Relaxed structures from a DFT study of the reaction B-N + NH3 → B-NH2 + H-N of one molecule with one B-N bond in amorphous SiBCN with 8% H (modelled as Si28B24N54C8H10)

They can include metastable forms, forms that only their symmetry keeps from distorting, and reference structures, such as a clean host or a free molecule. Many lattices were held, and may come from another functional. Learned potentials proposed many of the starting structures, and made any amorphous part.

A cell of the film with the gas or its products, at a minimum along the reaction's path (24 B, 8 C, 13 H, 55 N and 28 Si atoms), relaxed in r2SCAN+rVV10:
128
Lattice="11.104 -0.0794 -0.009 -0.0814 11.1302 0.3757 -0.0096 0.3697 10.8631" pbc="T T T"
N 5.579 5.493 0.24
Si 5.942 3.841 0.26
C 2.486 7.544 0.412
N 3.859 10.142 0.447
N 9.073 8.929 0.464
N 10.789 3.344 0.689
N 2.277 4.786 0.723
B 8.125 7.803 0.675
N 10.931 10.29 1.083
H 5.445 5.839 1.197
B 2.207 6.15 1.195
Si 5.751 8.342 1.22
B 9.451 10.128 1.214
C 2.133 1.741 1.312
Si 3.92 2.256 1.322
Si 1.318 3.429 1.38
B 4.838 10.805 1.366
Si 2.932 9.008 1.533
N 4.614 0.799 1.794
Si 10.687 6.473 1.753
N 7.173 7.511 1.777
N 6.125 3.37 1.866
B 9.955 3.648 1.865
C 6.016 10.004 1.884
N 9.558 5.025 2.119
N 8.848 11.122 2.075
N 1.266 6.359 2.317
B 0.459 9.947 2.305
C 4.304 8.189 2.421
N 1.908 10.024 2.54
N 3.891 3.372 2.688
B 5.061 4.208 2.665
Si 2.075 0.547 2.758
N 9.918 7.512 2.784
B 6.963 2.809 2.911
Si 7.378 10.686 2.905
N 9.906 2.635 3.025
B 5.01 9.428 3.033
N 5.244 5.46 3.144
Si 10.007 0.133 3.178
N 1.145 3.411 3.21
B 8.465 5.072 3.171
B 0.173 2.326 3.255
N 0.465 0.974 3.372
B 9.572 8.79 3.356
N 10.645 9.697 3.439
Si 4.901 0.684 3.527
C 6.726 1.242 3.531
N 7.817 3.82 3.547
Si 7.332 7.496 3.58
B 1.507 6.555 3.724
Si 4.46 6.822 3.665
Si 2.773 2.945 3.889
B 9.842 6.601 3.912
C 8.148 9.097 3.938
N 3.178 1.215 3.999
N 8.437 6.188 4.131
N 4.811 10.101 4.306
N 8.919 0.199 4.493
Si 9.112 3.099 4.515
N 2.838 6.558 4.455
N 5.851 7.583 4.51
C 0.169 6.353 4.56
B 7.79 1.126 4.672
H 5.986 4.114 4.939
Si 0.656 4.539 5.043
N 2.351 3.884 5.266
B 8.246 9.917 5.322
Si 5.596 9.013 5.459
N 8.125 2.188 5.607
N 10.266 3.797 5.599
N 5.967 3.615 5.837
Si 2.887 5.428 5.792
H 1.277 8.99 6.044
N 6.914 9.942 6.053
B 7.335 3.212 6.25
H 10.263 9.361 6.207
Si 0.21 6.888 6.36
H 8.986 6.554 6.494
N 9.285 9.488 6.492
N 4.35 5.391 6.623
N 1.251 5.514 6.701
B 5.093 4.1 6.826
N 4.776 8.304 6.795
N 0.852 8.486 6.827
N 9.801 6.256 7.043
H 9.01 8.644 7.006
Si 9.687 4.494 7.148
H 6.924 10.064 7.064
H 9.307 10.253 7.174
N 8.014 4.034 7.296
H 4.156 8.907 7.34
Si 4.894 6.751 7.564
H 4.612 1.018 7.793
B 1.077 4.836 8.033
N 5.375 3.54 8.16
N 10.902 4.133 8.395
N 6.331 6.222 8.415
Si 6.81 4.503 8.483
Si 1.23 8.938 8.508
N 4.296 1.255 8.736
N 2.292 5.086 8.761
B 2.461 6.509 8.812
N 3.739 7.064 8.801
N 2.842 9.649 8.946
B 4.688 2.615 9.103
N 1.257 7.313 9.093
N -0.072 9.689 9.512
N 10.39 1.496 9.633
H 8.562 7.441 9.586
H 9.382 1.427 9.791
Si 3.196 11.114 9.829
N 1.796 0.654 9.872
Si 11.023 3.119 9.855
Si 3.748 8.372 9.92
N 1.613 3.058 10.008
Si 6.331 6.926 10.027
N 7.29 3.998 10.053
Si 2.82 4.282 10.148
Si 0.143 11.242 10.332
H 8.099 4.492 10.443
N 7.975 7.281 10.403
N 5.435 8.407 10.365
C 4.386 3.319 10.511
B 1.135 7.588 10.508
B 10.303 8.806 10.602
B 1.887 1.83 10.71
N 10.891 7.563 11.056

A cell of the film after the reaction (24 B, 8 C, 13 H, 55 N and 28 Si atoms), relaxed in r2SCAN+rVV10:
128
Lattice="11.104 -0.0794 -0.009 -0.0814 11.1302 0.3757 -0.0096 0.3697 10.8631" pbc="T T T"
Si 5.984 3.823 0.283
N 5.617 5.474 0.288
C 2.463 7.545 0.429
N 9.056 8.927 0.477
N 3.852 10.12 0.466
N 10.845 3.428 0.615
N 2.334 4.793 0.714
B 8.108 7.801 0.674
N 10.89 10.329 1.093
B 2.205 6.147 1.197
Si 5.728 8.313 1.242
B 9.411 10.125 1.217
C 2.166 1.743 1.29
Si 3.945 2.247 1.321
Si 1.361 3.448 1.342
H 5.52 5.813 1.252
B 4.825 10.774 1.39
Si 2.912 8.988 1.548
N 4.617 0.777 1.81
B 10.012 3.679 1.806
Si 10.675 6.491 1.797
N 7.173 7.51 1.789
N 6.188 3.341 1.889
C 5.99 9.964 1.93
N 9.573 5.026 2.142
N 8.771 11.115 2.074
N 1.255 6.338 2.318
B 0.435 9.974 2.307
C 4.278 8.153 2.44
N 1.886 10.019 2.533
Si 2.109 0.547 2.735
N 3.944 3.344 2.703
B 5.117 4.168 2.685
N 9.994 2.628 2.86
B 7.009 2.761 2.94
N 9.937 7.542 2.863
Si 10.055 0.281 2.996
Si 7.331 10.647 2.952
B 4.991 9.38 3.07
B 0.247 2.358 3.16
N 1.21 3.434 3.162
B 8.513 4.979 3.226
N 5.294 5.425 3.167
N 0.53 1 3.333
B 9.576 8.823 3.417
N 10.597 9.785 3.435
Si 4.88 0.651 3.549
C 6.714 1.157 3.571
N 7.92 3.67 3.598
Si 7.328 7.469 3.581
B 1.493 6.499 3.727
Si 4.45 6.765 3.663
Si 2.795 2.942 3.886
B 9.825 6.574 3.947
N 3.19 1.202 4.002
C 8.135 9.126 4.005
N 8.415 6.149 4.127
N 4.796 10.068 4.346
N 9.171 0.812 4.424
N 2.828 6.493 4.444
Si 9.177 2.771 4.524
N 5.833 7.551 4.505
C 0.153 6.295 4.568
B 7.7 1.182 4.756
H 5.979 4.317 4.975
Si 0.63 4.485 5.073
H 9.595 0.45 5.286
N 2.339 3.835 5.281
Si 5.503 8.928 5.485
N 10.265 3.65 5.588
B 8.141 9.414 5.553
N 7.964 2.151 5.758
N 5.946 3.738 5.823
Si 2.851 5.389 5.801
H 10.243 9.34 5.96
H 1.236 8.989 6.065
N 6.883 9.69 6.188
B 7.264 3.252 6.287
N 9.316 9.419 6.347
Si 0.184 6.87 6.372
N 4.28 5.373 6.673
N 1.224 5.472 6.69
H 8.966 6.647 6.739
B 5.06 4.111 6.836
N 4.64 8.237 6.788
N 0.888 8.436 6.851
Si 9.672 4.441 7.117
N 9.82 6.19 7.059
H 6.876 9.758 7.204
N 7.994 4.065 7.302
H 4.02 8.849 7.324
H 9.329 9.526 7.355
Si 4.826 6.718 7.606
H 4.602 0.994 7.811
B 1.063 4.803 8.019
N 5.379 3.502 8.146
N 10.904 4.083 8.361
N 6.282 6.209 8.436
Si 6.799 4.499 8.486
Si 1.211 8.916 8.521
N 4.297 1.232 8.757
N 2.265 5.078 8.763
B 2.418 6.496 8.845
N 3.706 7.032 8.867
N 2.83 9.629 8.962
B 4.702 2.594 9.11
N 1.219 7.299 9.127
N 11.016 9.603 9.522
N 10.403 1.504 9.623
H 8.526 7.483 9.571
H 9.385 1.451 9.681
Si 11.057 3.121 9.828
Si 3.189 11.092 9.843
N 1.788 0.631 9.885
Si 3.725 8.361 9.949
N 1.654 3.042 9.985
N 7.304 3.99 10.048
Si 6.314 6.91 10.043
Si 2.853 4.281 10.132
Si 0.127 11.245 10.328
H 8.129 4.475 10.413
N 7.956 7.296 10.394
N 5.413 8.388 10.39
C 4.424 3.314 10.517
B 1.11 7.588 10.536
B 10.286 8.805 10.615
B 1.909 1.821 10.695
N 10.872 7.577 11.098

A cell of the film after the reaction (24 B, 8 C, 13 H, 55 N and 28 Si atoms), relaxed in r2SCAN+rVV10:
128
Lattice="10.8707 -0.2289 -0.0519 -0.2231 10.5665 0.1916 -0.0563 0.1841 11.2328" pbc="T T T"
H 7.134 0.153 0.029
H 8.909 4.275 0.041
N 10.792 0.042 0.29
Si 4.996 7.119 0.392
N 2.221 1.049 0.593
N 3.293 4.348 0.586
H 2.531 3.693 0.708
Si 8.468 2.137 0.756
N 9.188 3.68 0.822
B 0.837 1.239 0.939
N 6.692 7.364 0.931
N 8.702 8.911 1.012
B 9.351 10.238 1.134
Si 5.66 3.012 1.48
N 6.945 1.956 1.61
N 3.868 6.864 1.589
N 8.979 0.749 1.67
N 4.152 10.151 1.659
Si 3.256 0.86 1.942
N 0.588 2.141 2.01
Si 3.934 5.166 1.992
B 9.292 4.267 2.147
Si 7.097 5.97 2.169
Si 7.567 8.45 2.274
C 5.788 4.635 2.414
N 4.321 2.209 2.454
N 8.694 5.491 2.514
Si 7.575 0.802 2.675
N 6.712 9.79 2.828
B 0.471 3.182 3.014
B 0.659 1.124 3.102
Si 3.211 7.209 3.128
Si 5.018 9.673 3.082
N 9.995 3.505 3.164
H 0.913 7.62 3.193
N 2.826 5.462 3.305
C 2.071 0.548 3.411
N 1.789 8.084 3.441
C 7.371 7.21 3.575
N 4.539 8.188 3.765
N 10.488 0.865 4.024
N 7.859 1.683 4.132
Si 4.721 1.853 4.149
B 8.525 6.108 4.053
N 5.152 0.233 4.152
Si 9.46 2.233 4.156
C 1.482 3.249 4.244
B 2.274 1.942 4.339
B 2.517 4.436 4.354
Si 6.241 4.51 4.376
Si 1.588 9.449 4.454
Si 5.853 7.428 4.58
N 5.267 5.857 4.838
H 10.496 5.93 4.81
N 9.763 6.644 4.79
N 7.844 4.994 4.937
N -0.023 9.506 5.125
B 0.12 0.356 5.244
C 5.775 2.891 5.224
N 3.387 1.833 5.288
B 7.07 1.974 5.344
H 4.958 10.328 5.251
N 3.344 4.513 5.514
H 9.939 3.862 5.603
B 4.08 5.769 5.604
N 10.008 2.841 5.713
B 0.754 2.886 5.932
Si 10.193 7.916 5.876
N 2.538 9.42 5.896
N 6.097 8.083 6.211
Si 2.802 0.507 6.266
C 0.931 1.172 6.363
Si 4.308 3.439 6.437
B 7.923 5.147 6.409
N 7.717 1.4 6.528
B 7.491 7.705 6.558
C 3.703 6.773 6.7
N 8.661 8.556 6.662
H 1.895 4.476 6.795
N 1.007 3.998 6.903
N 0.698 7.541 6.881
B 5.038 7.515 7.024
Si 2.391 8.023 6.962
Si 9 2.498 7.085
N 7.637 6.381 7.162
H 0.572 6.574 7.204
N 8.091 3.95 7.266
N 5.218 4.681 7.394
N 3.923 0.238 7.568
B 7.18 1.113 7.841
N 3.568 2.789 7.912
H 0.839 3.758 7.877
B 4.286 5.737 8.031
Si 0.344 0.743 8.099
Si 6.59 3.976 8.122
Si 8.587 9.246 8.272
N 9.901 1.726 8.422
Si 4.554 1.525 8.519
N 5.186 7.149 8.497
N 7.989 0.14 8.576
C 6.275 2.153 8.596
N 2.939 8.606 8.579
B 2.739 10.065 8.649
N 10.191 9.602 8.665
Si 6.966 6.664 8.757
H -0.037 9.049 8.834
B 2.965 3.687 8.889
N 1.817 0.303 9.032
N 3.396 5.06 9.165
B 4.155 8.116 9.209
B 8.752 1.232 9.252
N 7.779 8.078 9.425
N 6.951 5.098 9.468
N 2.066 2.978 9.766
N 4.18 0.902 10.115
B 6.709 2.436 10.077
Si 2.499 1.356 10.192
N 8.069 1.983 10.336
H 1.551 3.526 10.446
B 5.989 4.785 10.494
B 3.731 5.118 10.58
N 4.451 8.55 10.557
N 5.903 3.407 10.943
N 5.026 5.786 10.909
Si 7.428 8.723 11.014
N 6.357 10.081 11.128
Si 4.658 10.17 11.224
H 0.085 10.331 11.162

A cell of the film with the gas or its products, at a minimum along the reaction's path (24 B, 8 C, 13 H, 55 N and 28 Si atoms), relaxed in r2SCAN+rVV10:
128
Lattice="10.8707 -0.2289 -0.0519 -0.2231 10.5665 0.1916 -0.0563 0.1841 11.2328" pbc="T T T"
H 7.201 0.282 0.04
N 0.002 0.378 0.332
Si 5.05 7.242 0.391
N 2.3 1.182 0.562
N 3.362 4.455 0.569
Si 8.546 2.271 0.742
H 2.623 3.773 0.68
N 9.268 3.816 0.803
B 0.914 1.356 0.91
N 6.745 7.501 0.929
N 8.771 9.034 1.005
B 9.423 10.361 1.122
Si 5.74 3.138 1.471
N 7.029 2.089 1.61
N 3.917 6.959 1.584
N 4.239 10.281 1.641
N 9.063 0.882 1.651
Si 3.332 0.976 1.911
N 0.656 2.26 1.978
Si 3.983 5.262 1.99
B 9.371 4.413 2.125
Si 7.151 6.1 2.162
Si 7.639 8.585 2.275
N 4.389 2.328 2.444
C 5.843 4.76 2.409
N 8.747 5.621 2.499
Si 7.689 0.964 2.698
N 6.814 9.942 2.837
B 0.542 3.302 2.97
B 0.7 1.236 3.066
N 10.11 3.679 3.133
Si 3.273 7.31 3.126
Si 5.113 9.806 3.067
H 0.97 7.663 3.248
N 2.869 5.542 3.306
C 2.12 0.636 3.358
N 1.841 8.164 3.438
C 7.424 7.336 3.57
N 4.605 8.319 3.733
N 10.545 1.034 4.017
B 8.579 6.237 4.05
N 5.266 0.366 4.138
N 7.967 1.913 4.134
Si 4.811 1.977 4.139
Si 9.568 2.505 4.236
C 1.547 3.296 4.231
B 2.381 2 4.259
B 2.55 4.535 4.382
Si 6.285 4.647 4.369
Si 1.647 9.546 4.424
Si 5.899 7.546 4.571
N 5.281 5.979 4.827
N 9.815 6.754 4.804
N 7.884 5.126 4.922
H 10.443 5.962 4.966
N 0.02 9.62 5.067
B 0.169 0.46 5.198
N 3.456 1.915 5.233
C 5.825 3.035 5.226
H 5.115 10.465 5.238
B 7.158 2.157 5.348
B 0.72 2.697 5.621
N 3.332 4.644 5.563
B 4.097 5.897 5.61
N 10.231 2.963 5.777
Si 10.248 8.042 5.871
N 2.602 9.522 5.862
Si 2.904 0.6 6.223
N 6.152 8.208 6.195
C 1.04 1.254 6.333
Si 4.362 3.6 6.446
B 8.005 5.28 6.392
N 7.813 1.585 6.52
B 7.55 7.841 6.544
C 3.754 6.91 6.704
N 8.716 8.7 6.651
N 0.733 7.722 6.921
Si 9.155 2.67 7.044
B 5.093 7.651 7.013
Si 2.433 8.149 6.963
N 7.702 6.518 7.151
N 8.187 4.096 7.257
N 5.284 4.822 7.392
N 4.005 0.366 7.539
H 0.525 6.872 7.482
B 7.27 1.28 7.819
N 3.605 2.92 7.887
B 4.343 5.877 8.025
Si 0.41 0.884 8.087
Si 6.673 4.116 8.101
Si 8.648 9.396 8.259
N 9.997 1.875 8.422
Si 4.622 1.663 8.49
N 5.247 7.288 8.488
N 8.067 0.296 8.556
C 6.34 2.3 8.577
N 3.003 8.745 8.572
N 10.257 9.744 8.647
B 2.812 10.203 8.627
Si 7.025 6.807 8.743
H 0.03 9.184 8.761
B 3.009 3.828 8.866
H 0.144 4.552 8.908
H 9.759 5.361 8.887
N -0.093 5.545 8.885
N 1.89 0.448 8.994
B 8.836 1.382 9.233
N 3.457 5.191 9.156
B 4.218 8.251 9.202
N 7.843 8.218 9.415
N 7.025 5.239 9.456
N 2.108 3.115 9.737
H 0.283 5.956 9.74
N 4.247 1.03 10.084
B 6.783 2.574 10.06
Si 2.567 1.494 10.159
N 8.145 2.128 10.318
H 1.619 3.656 10.442
B 6.063 4.919 10.482
B 3.801 5.238 10.568
N 4.51 8.677 10.555
N 5.981 3.54 10.935
N 5.091 5.914 10.894
Si 7.492 8.853 11.009
N 6.43 10.217 11.115
Si 4.731 10.302 11.202
H 0.16 10.433 11.154
H 8.917 4.59 11.256

A cell of the film after the reaction (24 B, 8 C, 13 H, 55 N and 28 Si atoms), relaxed in r2SCAN+rVV10:
128
Lattice="10.8707 -0.2289 -0.0519 -0.2231 10.5665 0.1916 -0.0563 0.1841 11.2328" pbc="T T T"
H 7.124 0.18 0.009
N 10.732 0.132 0.183
H 1.086 8.992 0.182
Si 4.976 7.12 0.357
N 2.216 1.076 0.492
N 3.233 4.347 0.504
H 2.482 3.673 0.602
B 0.83 1.273 0.845
Si 8.493 2.154 0.752
N 9.213 3.701 0.787
N 6.675 7.381 0.886
N 8.697 8.937 0.957
B 9.329 10.278 1.085
Si 5.681 3.034 1.451
N 3.808 6.854 1.531
N 6.968 1.987 1.613
N 4.155 10.178 1.581
N 8.999 0.766 1.674
Si 3.249 0.878 1.852
Si 3.879 5.146 1.927
N 0.597 2.133 1.961
B 9.301 4.301 2.107
Si 7.078 5.99 2.125
Si 7.568 8.475 2.231
N 4.306 2.232 2.387
C 5.757 4.665 2.365
N 8.673 5.511 2.473
Si 7.608 0.847 2.697
N 6.736 9.825 2.791
B 0.465 3.184 2.946
B 0.643 1.113 3.049
Si 5.033 9.703 3.004
N 10.033 3.558 3.113
Si 3.197 7.195 3.096
C 2.065 0.521 3.325
N 2.788 5.429 3.263
H 0.897 7.561 3.34
C 7.348 7.231 3.532
N 1.782 8.056 3.477
N 4.529 8.215 3.676
N 10.504 0.925 4.021
B 8.5 6.134 4.013
N 5.205 0.273 4.064
N 7.913 1.787 4.125
Si 4.73 1.875 4.084
B 2.31 1.898 4.225
Si 9.51 2.382 4.228
C 1.472 3.191 4.201
B 2.476 4.422 4.343
Si 6.207 4.549 4.329
Si 5.815 7.446 4.524
Si 1.628 9.461 4.452
N 5.197 5.88 4.787
N 9.74 6.669 4.761
N 7.807 5.027 4.887
H 10.392 5.89 4.891
N -0.004 9.53 5.098
B 0.147 0.373 5.212
N 3.379 1.817 5.182
C 5.758 2.929 5.162
H 5.085 10.402 5.174
B 7.091 2.06 5.319
N 3.26 4.527 5.526
B 0.669 2.604 5.612
B 4.015 5.786 5.574
N 10.172 2.857 5.767
Si 10.152 7.957 5.836
N 2.568 9.45 5.91
N 6.046 8.105 6.157
Si 2.92 0.532 6.297
C 1.015 1.182 6.355
Si 4.303 3.451 6.371
B 7.931 5.182 6.356
N 7.738 1.512 6.5
B 7.448 7.737 6.493
N 8.604 8.608 6.583
C 3.654 6.794 6.668
N 0.643 7.616 6.9
Si 9.088 2.582 7.033
B 5.001 7.512 6.973
Si 2.358 8.061 6.964
N 7.609 6.422 7.106
N 4.42 0.389 7.203
N 8.133 4.018 7.234
N 5.207 4.69 7.335
H 0.484 6.707 7.344
H 4.537 10.004 7.466
B 7.198 1.224 7.801
N 3.573 2.705 7.804
B 4.259 5.728 7.969
Si 0.314 0.769 8.069
Si 6.611 4.032 8.073
Si 8.512 9.312 8.195
N 9.905 1.757 8.406
N 5.159 7.17 8.441
N 7.951 0.204 8.526
Si 4.666 1.527 8.45
C 6.324 2.257 8.593
N 2.873 8.562 8.598
N 10.121 9.633 8.56
Si 6.943 6.71 8.701
H -0.167 9.027 8.658
B 2.958 3.632 8.776
N 1.731 0.232 9.017
N 3.386 5.007 9.083
B 8.75 1.272 9.221
B 4.121 8.109 9.182
N 6.933 5.153 9.425
N 7.741 8.129 9.362
B 1.952 9.373 9.475
N 2.035 2.917 9.603
N 4.191 0.894 10.002
Si 2.512 1.318 10.074
B 6.753 2.498 10.066
N 8.089 2 10.336
H 1.474 3.448 10.26
B 5.978 4.819 10.452
B 3.701 5.096 10.506
N 4.477 8.552 10.512
N 1.531 8.735 10.654
N 5.935 3.45 10.93
N 4.979 5.793 10.852
H 1.902 7.83 10.922
H -0.075 10.511 10.916
Si 7.412 8.749 10.965
N 6.357 10.111 11.087
Si 4.66 10.183 11.146
H 8.861 4.466 11.234

A cell of the film with the gas or its products, at a minimum along the reaction's path (24 B, 8 C, 13 H, 55 N and 28 Si atoms), relaxed in r2SCAN+rVV10:
128
Lattice="10.8446 0.0363 -0.2325 0.0377 11.1321 0.0623 -0.2344 0.0622 10.9848" pbc="T T T"
N 6.318 0.42 0.047
N 4.614 4.055 0.071
N 8.074 6.804 0.139
H 8.826 0.931 0.161
Si 3.422 2.792 0.331
B 2.261 7.149 0.317
N 4.15 1.253 0.366
N 8.446 1.795 0.539
C 7.382 4.021 0.524
N 3.656 7.655 0.489
B 5.844 4.531 0.829
C 1.286 10.966 0.892
N 1.207 7.908 1.024
H 0.307 7.432 1.12
B 6.283 8.989 1.275
Si 5.304 0.351 1.428
N 5.792 5.702 1.709
Si 7.322 6.654 1.656
N 5.146 9.775 1.732
Si 1.546 1.215 1.923
N 2.625 2.557 1.932
Si 1.249 9.427 1.948
B 8.134 4.231 1.978
Si 3.981 8.512 2.074
Si 7.829 1.606 2.151
N 7.024 8.239 2.262
N 8.284 5.579 2.534
N 8.645 0.194 2.562
N 6.169 1.157 2.635
H 2.778 5.112 2.726
N 2.725 9.362 2.817
N 8.429 3.108 2.869
H 8.074 10.593 2.981
N 0.014 9.563 3.114
N 0.421 1.373 3.219
N 3.567 4.677 3.202
Si 4.923 5.704 3.198
N 4.424 7.346 3.334
Si 10.217 11.159 3.277
Si 3.314 3.018 3.525
B 6.783 8.291 3.698
Si 7.717 5.724 4.134
Si 5.416 0.864 4.213
B 2.889 9.958 4.185
B 0.71 2.237 4.389
N 4.756 2.538 4.435
N 6.088 5.082 4.39
C 3.723 0.075 4.493
N 7.484 7.361 4.509
N 5.771 8.994 4.495
Si 8.818 3.267 4.583
B 4.691 8.058 4.601
N 2.088 2.574 4.681
Si 0.13 9.198 4.838
N 8.955 4.965 4.998
H 10.504 6.945 4.978
C 10.068 10.823 5.042
N 10.46 2.658 5.169
N 10.173 7.868 5.242
N 7.343 2.776 5.311
Si 5.823 3.625 5.282
C 1.884 9.079 5.279
N 6.802 11.07 5.267
H 7.063 7.385 5.437
H 2.674 4.046 5.636
B 6.144 9.817 5.609
Si 2.852 1.281 5.715
N 4.018 7.859 5.841
Si 8.471 10.799 5.845
B 2.571 7.845 5.993
H 7.389 2.131 6.088
N 2.936 4.86 6.197
B 9.151 7.912 6.222
N 1.457 0.352 6.256
Si 10.628 0.962 6.298
B 8.98 5.277 6.399
B 2.088 10.147 6.373
N 8.545 9.193 6.613
N 5.146 3.785 6.921
B 1.895 5.56 6.923
N 8.79 6.623 6.917
N 8.914 0.872 6.97
N 5.947 9.364 7.034
Si -0.096 3.501 7.192
N 9.161 4.073 7.222
B 3.944 4.598 7.196
N 2.177 6.984 7.177
Si 4.391 8.759 7.285
N 3.131 9.937 7.351
H 5.758 0.587 7.523
C 3.465 1.789 7.492
B 4.962 2.419 7.452
N 6.112 1.539 7.624
N 0.937 4.785 7.75
N 0.367 2.064 7.871
Si 7.468 9.259 7.897
Si 7.755 1.258 8.213
B 8.233 6.597 8.238
B 3.251 6.741 8.19
Si 3.333 0.114 8.323
B 8.415 3.992 8.455
Si 1.89 2.036 8.667
C 3.541 5.235 8.65
N 4.095 7.813 8.678
N 8.021 5.312 8.908
N 7.77 7.85 8.855
N 7.575 10.691 8.911
H 1.281 9.217 8.951
H 10.639 9.917 9.024
N 8.067 2.748 9.18
Si 1.9 4.805 9.303
N 4.7 10.949 9.348
N 2.005 0.478 9.352
N 0.677 9.594 9.697
B 4.464 5.029 9.904
Si 6.233 10.408 9.942
N 2.019 3.192 9.988
N 5.53 6.008 10.046
B 7.372 7.89 10.238
Si 7.166 5.501 10.34
Si 4.756 7.586 10.253
B 4.791 0.731 10.382
H 0.485 8.84 10.383
B 1.332 10.88 10.412
N 1.502 6.077 10.479
H 0.487 6.064 10.617
B 7.766 2.857 10.652
C 6.179 8.754 10.706

A cell of the film with the gas or its products, at a minimum along the reaction's path (24 B, 8 C, 13 H, 55 N and 28 Si atoms), relaxed in r2SCAN+rVV10:
128
Lattice="10.8446 0.0363 -0.2325 0.0377 11.1321 0.0623 -0.2344 0.0622 10.9848" pbc="T T T"
N 6.266 0.469 0.031
N 4.594 4.087 0.058
N 8.032 6.836 0.14
B 2.1 7.211 0.053
H 8.784 0.974 0.169
Si 3.407 2.827 0.341
N 4.087 1.262 0.358
N 8.397 1.838 0.54
C 7.346 4.063 0.521
N 3.632 7.713 0.465
H 1.205 5.246 0.607
B 5.816 4.537 0.834
H 0.154 7.621 0.832
N 1.108 7.97 0.935
C 1.311 11.074 0.968
B 6.257 9.033 1.285
Si 5.263 0.38 1.426
N 5.757 5.721 1.7
Si 7.287 6.688 1.657
N 5.114 9.812 1.734
Si 1.197 9.412 1.881
N 2.634 2.612 1.963
B 8.095 4.278 1.986
Si 3.93 8.52 2.025
Si 1.576 1.265 2.05
Si 7.78 1.663 2.153
N 6.984 8.269 2.268
N 8.241 5.621 2.546
N 8.593 0.255 2.574
N 6.108 1.227 2.623
H 2.751 5.165 2.72
N 2.673 9.366 2.764
N 8.379 3.155 2.88
H 8.034 10.641 2.983
N -0.016 9.648 3.069
Si 10.139 0.093 3.207
N 3.519 4.739 3.239
Si 4.885 5.741 3.192
N 0.369 1.455 3.252
N 4.393 7.38 3.308
Si 3.278 3.088 3.563
B 6.722 8.323 3.698
Si 7.668 5.77 4.145
B 2.828 9.987 4.114
Si 5.36 0.922 4.2
C 3.642 0.137 4.414
B 0.65 2.316 4.418
N 6.038 5.125 4.401
N 4.701 2.585 4.495
N 7.421 7.404 4.522
N 5.699 9.033 4.482
Si 8.76 3.317 4.601
B 4.638 8.07 4.577
N 2.036 2.644 4.707
Si 0.092 9.243 4.79
H 10.475 6.997 4.948
N 8.907 5.014 5.004
C 10.032 10.865 5.029
N 10.406 2.715 5.189
N 10.118 7.918 5.184
C 1.854 9.123 5.225
N 7.282 2.843 5.338
Si 5.761 3.697 5.344
N 6.746 11.108 5.258
H 7.002 7.428 5.452
B 6.115 9.842 5.589
Si 2.802 1.328 5.691
H 2.663 4.135 5.695
N 3.966 7.817 5.821
Si 8.432 10.84 5.833
B 2.494 7.857 5.951
H 7.333 2.157 6.078
B 9.131 7.961 6.202
N 1.43 0.379 6.278
Si 10.58 0.987 6.299
N 2.883 4.943 6.276
B 2.064 10.174 6.333
B 8.949 5.325 6.403
N 8.524 9.24 6.598
N 8.855 0.924 6.946
N 8.784 6.675 6.92
Si 10.7 3.581 6.984
N 5.069 3.884 6.998
B 1.813 5.637 6.967
N 5.947 9.349 7.005
N 1.959 7.084 7.087
N 9.11 4.113 7.223
Si 4.394 8.753 7.178
B 3.868 4.747 7.292
N 3.155 9.961 7.275
H 5.71 0.66 7.486
C 3.418 1.817 7.482
B 4.902 2.499 7.481
N 6.054 1.61 7.627
N 0.885 4.803 7.812
N 0.31 2.082 7.868
Si 7.467 9.299 7.895
Si 7.709 1.31 8.201
B 8.217 6.646 8.239
Si 3.336 0.131 8.26
B 8.368 4.04 8.453
B 2.76 6.999 8.457
Si 1.839 2.029 8.618
C 3.373 5.409 8.741
N 3.982 8.027 8.752
N 7.975 5.36 8.9
N 7.756 7.898 8.86
N 7.516 10.744 8.884
H 3.506 8.868 9.102
N 8.024 2.792 9.178
H 0.762 7.302 9.215
N 1.936 0.384 9.297
H 1.649 8.639 9.277
N 4.648 10.954 9.348
Si 1.804 4.757 9.428
N 1.691 7.635 9.485
B 4.364 5.134 9.932
Si 6.205 10.447 9.937
N 2.01 3.102 9.983
N 5.484 6.071 9.993
B 7.362 7.938 10.244
Si 7.118 5.545 10.329
Si 4.75 7.61 10.341
B 4.74 0.754 10.374
B 1.556 0.175 10.577
B 7.727 2.9 10.648
C 6.174 8.806 10.716
N 1.515 5.735 10.846
